Relaxed point defects in Nb2O5 (C2/m)

Each is one defect in a periodic cell, named by the atoms that it adds and removes. Nearby atoms may have rearranged, and its site needn't be the most stable one. Unless it was free, the lattice is the bulk crystal's, which may come from another functional.

One Nb vacancy (Nb17O45, charge -4, atomic moments summing to 0.8 μB), loosely relaxed in HSE06:
62
Lattice="-6.5012 -5.7359 3.9744 6.5012 -5.7359 -3.9744 6.3404 -5.7359 7.9721" pbc="T T T"
O 4.561 -5.734 -2.044
Nb 4.419 -9.6 -0.271
Nb 4.534 -5.706 -0.244
O 6.415 -9.211 -0.005
O 0.023 -7.637 0.019
O 4.099 -7.584 0.003
O 2.387 -5.728 -0.006
O 4.045 -3.845 0.011
O 2.507 -9.493 0.057
Nb 1.937 -7.684 0.265
Nb 1.922 -3.749 0.265
O 4.561 -9.513 1.946
O -1.929 -7.655 1.921
O -1.961 -3.834 1.909
O 4.435 -5.749 1.99
O 8.259 -9.611 2.056
O 1.906 -7.633 2.06
O 1.878 -3.836 2.06
O 1.794 -12.038 2.292
Nb 4.478 -13.377 3.725
Nb 11.104 -11.471 3.743
Nb 4.51 -9.516 3.725
Nb -2.108 -7.563 3.708
Nb 4.48 -5.72 3.799
O 2.341 -9.561 3.934
O 8.637 -11.482 4.018
O 4.075 -11.446 3.97
O 10.442 -9.559 3.984
O 6.391 -9.409 4.006
O -0.093 -7.895 3.98
O -4.03 -7.694 3.961
O 3.947 -7.636 3.981
O -1.808 -5.718 4.014
O 2.163 -5.718 3.985
O 6.361 -5.719 3.999
O 3.962 -3.823 3.977
O 2.4 -13.376 4.074
O -0.1 -11.204 4.072
Nb 1.773 -11.401 4.191
Nb 8.291 -9.564 4.235
Nb 1.705 -7.622 4.215
Nb 1.713 -3.765 4.228
O 4.555 -13.435 5.924
O 4.486 -9.534 5.911
O -1.956 -7.696 5.921
O 4.327 -5.75 5.88
O 8.287 -13.43 6.022
O 1.862 -11.605 5.998
O 8.264 -9.586 6.026
O 1.813 -7.674 6.016
Nb 4.483 -13.398 7.715
Nb 4.47 -9.544 7.708
O 3.992 -11.478 7.896
O 2.301 -9.561 7.904
O 2.33 -13.408 7.952
O 6.342 -9.558 7.964
O -0.114 -7.709 7.961
O 3.947 -7.658 7.965
Nb 1.786 -11.473 8.191
Nb 1.774 -7.643 8.203
O 1.95 -11.49 9.912
O -0.179 -11.43 11.82

One Nb vacancy (Nb17O45, charge -5), loosely relaxed in HSE06:
62
Lattice="-6.5012 -5.7359 3.9744 6.5012 -5.7359 -3.9744 6.3404 -5.7359 7.9721" pbc="T T T"
O 4.53 -5.735 -2.044
Nb 4.391 -9.628 -0.261
Nb 4.514 -5.735 -0.239
O 2.48 -9.513 0.015
O 6.402 -9.241 0.016
O 0.008 -7.677 0.035
O 4.055 -7.608 0.012
O 2.342 -5.736 0.009
O 4.054 -3.862 0.012
O 0.007 -3.793 0.034
O 6.363 -5.732 0.108
Nb 1.915 -7.708 0.272
Nb 1.915 -3.762 0.271
O -1.932 -7.671 1.928
O -1.933 -3.8 1.928
O 4.535 -9.499 1.96
O 4.381 -5.736 1.983
O 8.262 -9.655 2.065
O 1.884 -7.659 2.07
O 1.883 -3.813 2.069
O 2.016 -11.474 2.276
Nb 4.478 -13.403 3.744
Nb 11.087 -11.471 3.742
Nb 4.479 -9.54 3.743
Nb -2.109 -7.579 3.713
Nb 4.435 -5.736 3.793
Nb 1.771 -11.471 4.021
O 4.162 -11.471 4.012
O 10.43 -9.565 4.004
O 6.382 -9.401 3.99
O -0.099 -7.965 3.991
O -4.022 -7.694 3.988
O 3.941 -7.633 3.989
O -1.778 -5.736 4.017
O 2.149 -5.735 3.957
O 6.314 -5.735 3.983
O 3.941 -3.838 3.989
O 2.389 -13.41 4.096
O 8.612 -11.472 4.057
O 2.389 -9.533 4.095
Nb 8.27 -9.557 4.238
Nb 1.701 -7.671 4.239
Nb 1.7 -3.799 4.239
O 4.577 -13.482 5.93
O 4.574 -9.461 5.93
O -1.967 -7.708 5.935
O 4.291 -5.735 5.884
O 8.251 -13.399 6.036
O 1.996 -11.473 6.019
O 8.251 -9.547 6.036
O 1.762 -7.553 6.04
Nb 4.465 -13.398 7.717
Nb 4.465 -9.544 7.716
O 6.308 -5.735 7.817
O 2.326 -13.419 7.886
O 4.074 -11.471 7.872
O 2.325 -9.524 7.886
Nb 1.739 -11.471 8.015
O -0.119 -7.804 7.963
O 3.929 -7.642 7.979
Nb 1.768 -7.65 8.213
O 2.06 -11.473 9.746
